Relaxed surfaces of Si (P-31m)

Miller indices refer to the conventional cell with roughly a = 6.7 Å, c = 27.7 Å. A slab's termination, or an adsorbate's site, needn't be the most stable one. Unless it was free, the lattice is the bulk crystal's, which may come from another functional.

A (21-32) slab (Si250), relaxed in r2SCAN with the first 94 atoms held:
250
Lattice="17.4785 0 0 4.9939 28.4966 0 0 0 24.3246" pbc="T T F"
Si 11.236 10.401 10.179
Si 1.696 5.297 10.261
Si 16.642 24.217 10.268
Si 13.295 4.503 10.363
Si 10.812 23.429 10.408
Si 5.424 7.723 10.517
Si 11.236 8.184 10.519
Si 12.722 17.037 10.462
Si 18.727 17.636 10.526
Si 8.739 27.438 10.48
Si 20.401 26.651 10.597
Si 13.308 2.174 10.716
Si 7.491 1.387 10.834
Si 14.982 11.189 10.787
Si 4.994 20.641 10.794
Si 10.806 21.102 10.797
Si 5.418 5.396 10.906
Si 3.508 11.788 10.852
Si 17.067 4.608 11.045
Si 20.413 24.322 10.951
Si 4.994 18.424 11.135
Si 14.534 23.528 11.053
Si 14.982 8.774 11.158
Si 12.485 27.547 11.192
Si 9.086 7.847 11.325
Si 6.651 26.76 11.307
Si 17.064 2.281 11.416
Si 14.51 21.193 11.39
Si 11.236 1.485 11.548
Si 18.727 11.299 11.499
Si 6.851 11.885 11.488
Si 4.994 15.741 11.547
Si 16.602 17.205 11.556
Si 8.739 20.269 11.581
Si 9.116 5.514 11.672
Si 6.641 24.43 11.656
Si 3.347 4.723 11.795
Si 18.35 23.639 11.779
Si 18.727 8.884 11.87
Si 10.865 11.948 11.894
Si 4.994 13.412 11.904
Si 16.23 27.668 11.903
Si 3.136 17.268 11.963
Si 8.739 17.854 11.951
Si 10.402 26.872 12.035
Si 3.336 2.393 12.144
Si 12.957 7.96 12.061
Si 18.381 21.306 12.126
Si 14.982 1.606 12.258
Si 4.994 10.729 12.316
Si 12.485 20.379 12.293
Si 12.932 5.625 12.398
Si 10.399 24.545 12.406
Si 7.053 4.831 12.5
Si 4.57 23.757 12.545
Si 6.48 17.365 12.599
Si 19.975 27.766 12.617
Si 16.66 8.051 12.654
Si 4.994 8.512 12.657
Si 12.485 17.964 12.664
Si 14.158 26.979 12.735
Si 7.066 2.502 12.853
Si 8.739 11.517 12.924
Si 16.23 20.969 12.932
Si 4.564 21.43 12.934
Si 1.248 1.715 12.971
Si 16.654 5.724 13.043
Si 14.744 12.116 12.989
Si 14.171 24.65 13.088
Si 10.824 4.936 13.183
Si 8.291 23.856 13.19
Si 8.739 9.103 13.295
Si 16.23 18.752 13.272
Si 6.242 27.875 13.33
Si 17.887 27.088 13.444
Si 2.843 8.175 13.462
Si 8.267 21.521 13.527
Si 10.822 2.609 13.553
Si 12.485 11.627 13.637
Si 18.088 12.214 13.625
Si 4.994 1.813 13.685
Si 16.23 16.069 13.684
Si 10.359 17.533 13.694
Si 19.975 20.597 13.718
Si 2.874 5.842 13.81
Si 17.877 24.758 13.793
Si 14.583 5.051 13.933
Si 12.108 23.968 13.916
Si 12.485 9.212 14.008
Si 4.622 12.276 14.032
Si 16.23 13.74 14.042
Si 9.988 27.996 14.04
Si 14.372 17.596 14.101
Si 19.975 18.183 14.089
Si 17.591 18.817 7.134
Si 19.8 26.15 7.139
Si 6.989 0.967 7.249
Si 4.792 7.226 7.178
Si 4.832 19.963 7.299
Si 9.234 21.568 7.278
Si 14.385 10.509 7.391
Si 16.678 4.226 7.528
Si 5.551 10.472 7.507
Si 14.307 23.219 7.488
Si 17.892 15.409 7.592
Si 9.252 8.257 7.659
Si 4.849 26.041 7.695
Si 6.818 27.465 7.703
Si 3.829 5.165 7.82
Si 7.206 7.015 7.791
Si 18.883 24.123 7.82
Si 11.343 2.32 7.917
Si 7.761 4.764 7.86
Si 18.832 11.488 7.864
Si 12.526 16.538 7.896
Si 5.353 23.746 7.883
Si 9.443 0.816 7.957
Si 16.85 10.181 8.011
Si 7.264 19.961 8.024
Si 11.155 27.436 8.035
Si 17.447 7.93 8.08
Si 13.604 8.437 8.06
Si 16.389 17.118 8.069
Si 3.969 17.993 8.142
Si 14.984 27.025 8.112
Si 15.697 2.255 8.233
Si 1.704 3.983 8.159
Si 19.137 17.329 8.222
Si 16.749 22.972 8.231
Si 11.475 7.251 8.316
Si 13.404 21.264 8.285
Si 9.007 26.322 8.363
Si 1.979 1.488 8.489
Si 11.124 20.573 8.516
Si 13.517 1.228 8.581
Si 17.075 20.596 8.649
Si 9.29 10.352 8.702
Si 3.527 10.788 8.716
Si 9.131 23.785 8.724
Si 11.518 4.784 8.768
Si 20.743 23.152 8.85
Si 5.707 4.178 8.873
Si 18.198 13.532 8.852
Si 11.305 18.265 8.863
Si 18.764 27.298 8.936
Si 3.749 8.382 8.994
Si 7.542 17.836 9.022
Si 20.869 20.808 9.132
Si 12.941 26.392 9.133
Si 5.863 1.852 9.182
Si 15.415 7.461 9.174
Si 7.07 10.878 9.306
Si 13.18 11.455 9.289
Si 17.367 1.108 9.422
Si 15.432 5.107 9.442
Si 5.475 16.787 9.432
Si 12.957 24.038 9.421
Si 11.271 15.368 9.55
Si 14.96 19.937 9.464
Si 9.354 4.467 9.612
Si 6.99 23.406 9.584
Si 7.566 8.508 9.688
Si 5.019 27.305 9.745
Si 1.608 7.672 9.806
Si 16.621 26.585 9.787
Si 17.1 11.768 9.865
Si 9.565 17.065 9.855
Si 14.961 17.572 9.862
Si 9.597 2.142 10
Si 3.738 1.235 10.069
Si 7.127 21.101 10.067
Si 18.81 20.038 10.164
Si 11.98 13.307 10.319
Si 6.724 8.196 14.195
Si 21.611 27.225 14.223
Si 16.249 10.985 14.317
Si 12.086 21.663 14.318
Si 8.7 1.934 14.439
Si 14.562 2.746 14.362
Si 6.288 20.703 14.409
Si 6.697 5.863 14.645
Si 21.632 24.843 14.649
Si 18.231 5.245 14.694
Si 15.799 24.201 14.701
Si 10.394 8.568 14.824
Si 16.311 8.789 14.811
Si 17.651 17.708 14.783
Si 6.376 18.314 14.751
Si 13.785 28.071 14.774
Si 0.903 2.909 14.976
Si 15.841 21.89 15.035
Si 7.845 27.353 14.964
Si 12.412 2.127 15.226
Si 10.36 6.21 15.204
Si 2.34 11.828 15.167
Si 8.704 12.161 15.208
Si 9.907 21.285 15.209
Si 6.445 11.548 15.325
Si 7.841 24.991 15.251
Si 2.477 9.504 15.351
Si 4.507 5.223 15.476
Si 10.459 15.943 15.492
Si 19.49 24.094 15.451
Si 17.623 28.283 15.524
Si 14.146 8.665 15.645
Si 8.596 17.495 15.596
Si 10.274 19.037 15.661
Si 11.689 27.658 15.742
Si 4.755 2.796 15.814
Si 4.227 18.455 15.773
Si 19.628 21.67 15.817
Si 16.316 2.486 15.94
Si 11.74 11.876 15.969
Si 13.77 21.366 15.961
Si 15.596 27.236 15.997
Si 14.278 6.16 16.056
Si 17.485 20.664 16.144
Si 11.77 25.017 16.06
Si 2.578 1.791 16.171
Si 16.062 12.371 16.213
Si 14.131 18.789 16.161
Si 5.819 24.303 16.239
Si 16.598 0.036 16.273
Si 12.102 5.142 16.341
Si 8.36 5.614 16.307
Si 6.4 9.363 16.269
Si 9.82 10.347 16.318
Si 6.947 1.699 16.412
Si 17.97 8.896 16.441
Si 14.01 11.092 16.374
Si 10.162 13.69 16.378
Si 4.287 20.68 16.424
Si 6.298 22.008 16.408
Si 9.602 23.928 16.383
Si 8.843 3.25 16.497
Si 4.19 8.44 16.5
Si 13.874 23.806 16.601
Si 19.476 27.292 16.614
Si 16.513 5.065 16.673
Si 11.894 17.718 16.67
Si 18.471 6.534 16.809
Si 16.571 18.62 16.776
Si 15.938 25.147 16.907
Si 6.623 28.302 16.856
Si 11.282 3.124 17.084
Si 18.176 11.431 17.208
Si 8.733 21.952 17.237
Si 3.443 6.399 17.272
Si 18.571 25.245 17.33
Si 8.411 8.727 17.534

A (21-32) slab (Si250), relaxed in r2SCAN with the first 94 atoms held:
250
Lattice="17.4785 0 0 4.9939 28.4966 0 0 0 24.3246" pbc="T T F"
Si 11.236 10.401 10.179
Si 1.696 5.297 10.261
Si 16.642 24.217 10.268
Si 13.295 4.503 10.363
Si 10.812 23.429 10.408
Si 5.424 7.723 10.517
Si 11.236 8.184 10.519
Si 12.722 17.037 10.462
Si 18.727 17.636 10.526
Si 8.739 27.438 10.48
Si 20.401 26.651 10.597
Si 13.308 2.174 10.716
Si 7.491 1.387 10.834
Si 14.982 11.189 10.787
Si 4.994 20.641 10.794
Si 10.806 21.102 10.797
Si 5.418 5.396 10.906
Si 3.508 11.788 10.852
Si 17.067 4.608 11.045
Si 20.413 24.322 10.951
Si 4.994 18.424 11.135
Si 14.534 23.528 11.053
Si 14.982 8.774 11.158
Si 12.485 27.547 11.192
Si 9.086 7.847 11.325
Si 6.651 26.76 11.307
Si 17.064 2.281 11.416
Si 14.51 21.193 11.39
Si 11.236 1.485 11.548
Si 18.727 11.299 11.499
Si 6.851 11.885 11.488
Si 4.994 15.741 11.547
Si 16.602 17.205 11.556
Si 8.739 20.269 11.581
Si 9.116 5.514 11.672
Si 6.641 24.43 11.656
Si 3.347 4.723 11.795
Si 18.35 23.639 11.779
Si 18.727 8.884 11.87
Si 10.865 11.948 11.894
Si 4.994 13.412 11.904
Si 16.23 27.668 11.903
Si 3.136 17.268 11.963
Si 8.739 17.854 11.951
Si 10.402 26.872 12.035
Si 3.336 2.393 12.144
Si 12.957 7.96 12.061
Si 18.381 21.306 12.126
Si 14.982 1.606 12.258
Si 4.994 10.729 12.316
Si 12.485 20.379 12.293
Si 12.932 5.625 12.398
Si 10.399 24.545 12.406
Si 7.053 4.831 12.5
Si 4.57 23.757 12.545
Si 6.48 17.365 12.599
Si 19.975 27.766 12.617
Si 16.66 8.051 12.654
Si 4.994 8.512 12.657
Si 12.485 17.964 12.664
Si 14.158 26.979 12.735
Si 7.066 2.502 12.853
Si 8.739 11.517 12.924
Si 16.23 20.969 12.932
Si 4.564 21.43 12.934
Si 1.248 1.715 12.971
Si 16.654 5.724 13.043
Si 14.744 12.116 12.989
Si 14.171 24.65 13.088
Si 10.824 4.936 13.183
Si 8.291 23.856 13.19
Si 8.739 9.103 13.295
Si 16.23 18.752 13.272
Si 6.242 27.875 13.33
Si 17.887 27.088 13.444
Si 2.843 8.175 13.462
Si 8.267 21.521 13.527
Si 10.822 2.609 13.553
Si 12.485 11.627 13.637
Si 18.088 12.214 13.625
Si 4.994 1.813 13.685
Si 16.23 16.069 13.684
Si 10.359 17.533 13.694
Si 19.975 20.597 13.718
Si 2.874 5.842 13.81
Si 17.877 24.758 13.793
Si 14.583 5.051 13.933
Si 12.108 23.968 13.916
Si 12.485 9.212 14.008
Si 4.622 12.276 14.032
Si 16.23 13.74 14.042
Si 9.988 27.996 14.04
Si 14.372 17.596 14.101
Si 19.975 18.183 14.089
Si 17.589 18.823 7.116
Si 19.797 26.149 7.136
Si 6.988 0.97 7.247
Si 4.788 7.22 7.179
Si 4.823 19.96 7.298
Si 9.23 21.562 7.291
Si 14.384 10.501 7.409
Si 16.678 4.231 7.522
Si 5.516 10.433 7.518
Si 14.306 23.215 7.492
Si 17.888 15.397 7.572
Si 9.247 8.253 7.659
Si 4.847 26.048 7.692
Si 6.817 27.468 7.707
Si 3.825 5.157 7.821
Si 7.203 7.01 7.787
Si 18.879 24.123 7.823
Si 11.347 2.326 7.92
Si 7.76 4.758 7.854
Si 18.795 11.516 7.878
Si 12.523 16.535 7.891
Si 5.347 23.756 7.899
Si 9.442 0.831 7.95
Si 16.84 10.188 8.014
Si 7.256 19.959 8.024
Si 11.153 27.437 8.03
Si 17.443 7.937 8.076
Si 13.603 8.427 8.057
Si 16.395 17.112 8.052
Si 3.952 17.989 8.139
Si 14.976 27.044 8.138
Si 15.697 2.258 8.23
Si 1.7 3.98 8.161
Si 19.116 17.327 8.219
Si 16.748 22.965 8.236
Si 11.472 7.249 8.317
Si 13.407 21.255 8.284
Si 9.005 26.323 8.362
Si 1.976 1.487 8.489
Si 11.126 20.57 8.517
Si 13.519 1.231 8.58
Si 17.077 20.589 8.648
Si 9.278 10.347 8.706
Si 3.5 10.803 8.713
Si 9.132 23.787 8.724
Si 11.516 4.784 8.769
Si 5.706 4.177 8.872
Si 18.237 13.566 8.913
Si 11.303 18.261 8.863
Si 20.739 23.147 8.852
Si 18.766 27.3 8.935
Si 3.754 8.391 8.989
Si 7.534 17.835 9.02
Si 20.866 20.804 9.134
Si 12.931 26.389 9.134
Si 5.862 1.851 9.183
Si 15.418 7.459 9.175
Si 7.057 10.87 9.308
Si 13.176 11.458 9.292
Si 17.364 1.109 9.422
Si 15.432 5.104 9.441
Si 5.465 16.789 9.43
Si 12.957 24.036 9.42
Si 11.267 15.374 9.549
Si 14.962 19.931 9.466
Si 9.351 4.468 9.61
Si 6.993 23.404 9.584
Si 7.567 8.504 9.688
Si 5.019 27.306 9.745
Si 1.606 7.675 9.802
Si 16.626 26.584 9.789
Si 17.102 11.795 9.876
Si 9.558 17.065 9.852
Si 14.966 17.564 9.853
Si 9.595 2.143 10.001
Si 3.736 1.235 10.069
Si 7.127 21.1 10.066
Si 18.807 20.036 10.167
Si 11.954 13.304 10.305
Si 6.723 8.195 14.196
Si 21.61 27.232 14.227
Si 16.248 10.987 14.318
Si 12.09 21.664 14.317
Si 8.7 1.931 14.438
Si 14.564 2.746 14.363
Si 6.288 20.7 14.406
Si 6.696 5.863 14.645
Si 21.618 24.85 14.644
Si 18.233 5.247 14.693
Si 15.797 24.2 14.702
Si 10.394 8.566 14.823
Si 16.31 8.791 14.811
Si 17.651 17.708 14.783
Si 6.379 18.313 14.751
Si 13.788 28.068 14.775
Si 0.9 2.911 14.977
Si 15.843 21.891 15.033
Si 7.846 27.359 14.966
Si 12.414 2.126 15.226
Si 10.359 6.208 15.205
Si 2.34 11.827 15.165
Si 8.703 12.164 15.205
Si 9.908 21.291 15.207
Si 6.445 11.552 15.327
Si 7.861 24.996 15.25
Si 2.483 9.504 15.351
Si 4.505 5.224 15.476
Si 10.461 15.949 15.5
Si 19.484 24.094 15.455
Si 17.623 28.283 15.523
Si 14.144 8.669 15.645
Si 8.597 17.498 15.595
Si 10.274 19.041 15.661
Si 11.69 27.658 15.742
Si 4.753 2.799 15.813
Si 4.229 18.45 15.772
Si 19.627 21.67 15.814
Si 16.313 2.487 15.946
Si 11.739 11.879 15.967
Si 13.773 21.366 15.959
Si 15.595 27.25 16.017
Si 14.278 6.162 16.058
Si 17.485 20.666 16.145
Si 11.777 25.013 16.063
Si 2.577 1.792 16.168
Si 16.065 12.373 16.211
Si 14.132 18.794 16.16
Si 5.833 24.27 16.179
Si 16.598 0.039 16.276
Si 12.104 5.14 16.337
Si 8.358 5.614 16.307
Si 6.401 9.367 16.266
Si 9.818 10.348 16.313
Si 6.947 1.702 16.409
Si 17.974 8.897 16.436
Si 14.009 11.096 16.358
Si 10.161 13.693 16.376
Si 4.284 20.673 16.417
Si 6.306 21.987 16.419
Si 9.61 23.914 16.389
Si 8.843 3.252 16.496
Si 4.196 8.439 16.501
Si 13.882 23.806 16.61
Si 19.48 27.291 16.606
Si 16.511 5.067 16.673
Si 11.896 17.724 16.676
Si 18.473 6.534 16.807
Si 16.571 18.622 16.773
Si 15.939 25.151 16.903
Si 6.627 28.303 16.863
Si 11.28 3.124 17.082
Si 18.181 11.43 17.203
Si 3.444 6.4 17.274
Si 8.742 21.939 17.255
Si 18.568 25.247 17.333
Si 8.415 8.724 17.522

A (21-32) slab (Si250), relaxed in r2SCAN:
250
Lattice="17.4785 0 0 4.9939 28.4966 0 0 0 24.3006" pbc="T T F"
Si 2.004 8.685 6.977
Si 11.371 9.711 6.967
Si 14.901 7.018 7.087
Si 7.286 10.316 7.102
Si 5.305 17.774 7.084
Si 20.153 22.535 7.082
Si 12.536 25.949 7.128
Si 4.289 1.427 7.153
Si 17.111 0.745 7.325
Si 9.893 18.305 7.318
Si 7.541 3.861 7.416
Si 17.123 27.566 7.364
Si 17.45 7.216 7.479
Si 6.437 12.417 7.522
Si 14.546 19.406 7.459
Si 5.182 3.494 7.603
Si 11.974 3.772 7.835
Si 19.298 20.528 7.797
Si 15.074 26.176 7.758
Si 14.066 4.966 7.883
Si 7.572 17.707 7.892
Si 4.818 22.101 7.93
Si 2.079 0.695 8.029
Si 17.101 19.566 7.963
Si 5.775 19.97 8.037
Si 9.554 22.875 8.025
Si 11.709 23.923 7.975
Si 6.102 8.547 8.13
Si 9.481 10.464 8.088
Si 21.232 27.249 8.074
Si 10.048 8.052 8.195
Si 7.992 1.839 8.347
Si 3.882 7.566 8.303
Si 19.026 26.356 8.391
Si 12.056 1.325 8.488
Si 19.2 10.702 8.549
Si 15.694 10.977 8.489
Si 13.87 17.427 8.512
Si 6.013 0.699 8.599
Si 17.774 5.223 8.553
Si 13.4 10.339 8.61
Si 17.562 17.371 8.621
Si 9.61 20.44 8.603
Si 15.472 24.082 8.607
Si 11.572 16.796 8.75
Si 4.094 5.177 8.762
Si 19.268 23.948 8.787
Si 7.412 27.044 8.805
Si 13.54 22.921 8.943
Si 15.839 3.998 8.979
Si 13.824 8.001 8.986
Si 17.493 12.537 8.964
Si 11.364 26.924 8.973
Si 7.921 7.425 9.144
Si 5.805 10.802 9.135
Si 3.611 19.607 9.084
Si 17.577 15.022 9.172
Si 5.375 26.019 9.193
Si 15.946 1.648 9.255
Si 3.985 17.284 9.267
Si 13.6 20.611 9.326
Si 9.907 1.008 9.485
Si 7.81 5.057 9.459
Si 17.327 9.694 9.483
Si 15.716 16.444 9.646
Si 5.431 23.689 9.614
Si 2.117 4.279 9.687
Si 11.699 7.171 9.656
Si 7.551 19.864 9.651
Si 17.254 23.08 9.688
Si 17.381 7.421 9.88
Si 9.299 26.202 9.868
Si 14.918 27.176 9.885
Si 11.619 4.832 9.973
Si 19.232 16.582 10.023
Si 13.769 1.013 10.09
Si 2.065 1.903 10.052
Si 3.581 10.663 10.063
Si 11.379 20.368 10.127
Si 17.157 20.676 10.094
Si 9.549 11.479 10.19
Si 7.611 17.417 10.156
Si 9.234 23.878 10.183
Si 5.748 4.368 10.352
Si 3.662 8.337 10.519
Si 20.779 23.331 10.523
Si 5.85 1.986 10.645
Si 12.933 11.489 10.649
Si 11.467 18.187 10.645
Si 18.807 27.231 10.569
Si 15.246 7.383 10.741
Si 12.849 26.5 10.735
Si 17.501 1.174 10.94
Si 7.373 10.853 10.903
Si 11.345 15.494 10.894
Si 20.733 21.002 10.931
Si 12.905 24.158 10.932
Si 9.503 4.412 11.01
Si 15.249 5.059 11.042
Si 15.085 20.018 11.048
Si 16.901 11.444 11.061
Si 11.155 13.084 11.142
Si 5.47 16.981 11.098
Si 7.473 8.48 11.23
Si 7.168 23.341 11.179
Si 5.058 27.316 11.249
Si 16.681 26.592 11.324
Si 1.658 7.498 11.393
Si 9.577 17.046 11.384
Si 3.793 1.254 11.512
Si 9.476 2.113 11.527
Si 11.113 10.31 11.478
Si 15.074 17.649 11.582
Si 7.089 21.071 11.606
Si 13.151 4.383 11.725
Si 18.763 20.047 11.71
Si 16.723 24.258 11.709
Si 1.666 5.208 11.826
Si 11.258 8.06 11.792
Si 10.855 23.464 11.858
Si 8.84 27.394 11.914
Si 5.361 7.662 12.017
Si 13.264 2.107 12.13
Si 14.76 11.174 12.141
Si 12.833 17.054 12.144
Si 3.397 11.771 12.157
Si 18.948 17.651 12.159
Si 20.444 26.718 12.17
Si 10.869 21.163 12.283
Si 7.39 1.431 12.386
Si 5.375 5.36 12.442
Si 4.972 20.765 12.509
Si 14.564 23.617 12.474
Si 16.986 4.567 12.592
Si 14.946 8.778 12.591
Si 20.558 24.442 12.575
Si 9.141 7.754 12.695
Si 18.634 11.176 12.718
Si 5.117 18.515 12.822
Si 6.754 26.712 12.773
Si 12.437 27.571 12.789
Si 6.653 11.779 12.917
Si 14.572 21.327 12.908
Si 17.028 2.232 12.977
Si 11.172 1.509 13.052
Si 9.062 5.484 13.122
Si 8.757 20.345 13.07
Si 10.76 11.843 13.202
Si 5.075 15.741 13.158
Si 16.808 17.38 13.24
Si 18.624 8.807 13.252
Si 18.459 23.766 13.258
Si 6.727 24.413 13.291
Si 3.325 4.667 13.369
Si 12.975 7.823 13.369
Si 4.885 13.331 13.407
Si 8.857 17.971 13.398
Si 16.208 27.651 13.36
Si 3.381 2.325 13.565
Si 18.462 21.442 13.56
Si 14.902 1.594 13.732
Si 4.763 10.638 13.655
Si 3.297 17.336 13.652
Si 10.38 26.839 13.656
Si 12.93 5.493 13.778
Si 12.568 20.488 13.781
Si 10.482 24.457 13.948
Si 6.996 4.947 14.118
Si 8.619 11.408 14.144
Si 6.681 17.346 14.111
Si 16.551 8.148 14.206
Si 4.851 8.457 14.174
Si 12.649 18.162 14.237
Si 14.165 26.922 14.249
Si 19.939 27.812 14.21
Si 14.477 12.243 14.277
Si 4.611 23.993 14.327
Si 1.312 1.649 14.416
Si 6.931 2.623 14.433
Si 16.328 21.404 14.421
Si 16.454 5.745 14.613
Si 8.679 8.96 14.65
Si 4.531 21.654 14.644
Si 14.113 24.545 14.613
Si 10.799 5.136 14.687
Si 17.992 12.38 14.654
Si 16.382 19.131 14.817
Si 8.42 23.768 14.842
Si 6.323 27.817 14.816
Si 2.63 8.214 14.975
Si 12.245 11.541 15.033
Si 17.763 27.177 15.045
Si 10.855 2.806 15.108
Si 16.131 13.803 15.128
Si 12.619 9.218 15.217
Si 10.426 18.023 15.165
Si 8.309 21.4 15.157
Si 4.866 1.9 15.327
Si 16.215 16.288 15.336
Si 19.884 20.824 15.314
Si 17.869 24.827 15.322
Si 2.69 5.904 15.358
Si 8.818 1.781 15.496
Si 14.441 4.876 15.513
Si 12.136 23.648 15.539
Si 4.658 12.029 15.551
Si 18.237 4.743 15.694
Si 6.62 8.385 15.698
Si 16.146 11.454 15.679
Si 20.308 18.486 15.69
Si 15.935 23.602 15.747
Si 10.217 28.126 15.702
Si 2.36 11.398 15.789
Si 18.014 17.848 15.812
Si 14.508 18.123 15.751
Si 21.653 27.5 15.813
Si 14.682 2.469 15.909
Si 12.348 21.258 15.997
Si 8.238 26.986 15.954
Si 6.183 20.773 16.105
Si 12.476 1.575 16.227
Si 6.749 18.361 16.212
Si 10.128 20.278 16.17
Si 4.521 4.902 16.325
Si 6.676 5.95 16.276
Si 10.455 8.855 16.264
Si 16.608 9.259 16.337
Si 14.151 28.13 16.272
Si 11.412 6.724 16.371
Si 8.658 11.118 16.408
Si 19.642 23.859 16.418
Si 1.156 2.649 16.543
Si 14.411 8.297 16.503
Si 21.735 25.053 16.466
Si 11.049 25.331 16.697
Si 1.684 9.419 16.842
Si 9.793 16.408 16.779
Si 16.259 21.609 16.821
Si 16.585 1.259 16.936
Si 8.689 24.964 16.885
Si 6.337 10.519 16.983
Si 16.598 28.08 16.976
Si 11.941 27.398 17.147
Si 3.694 2.876 17.173
Si 13.556 6.29 17.218
Si 10.925 11.051 17.217
Si 8.944 18.509 17.198
Si 18.808 21.807 17.214
Si 4.859 19.114 17.333
Si 14.226 20.14 17.324
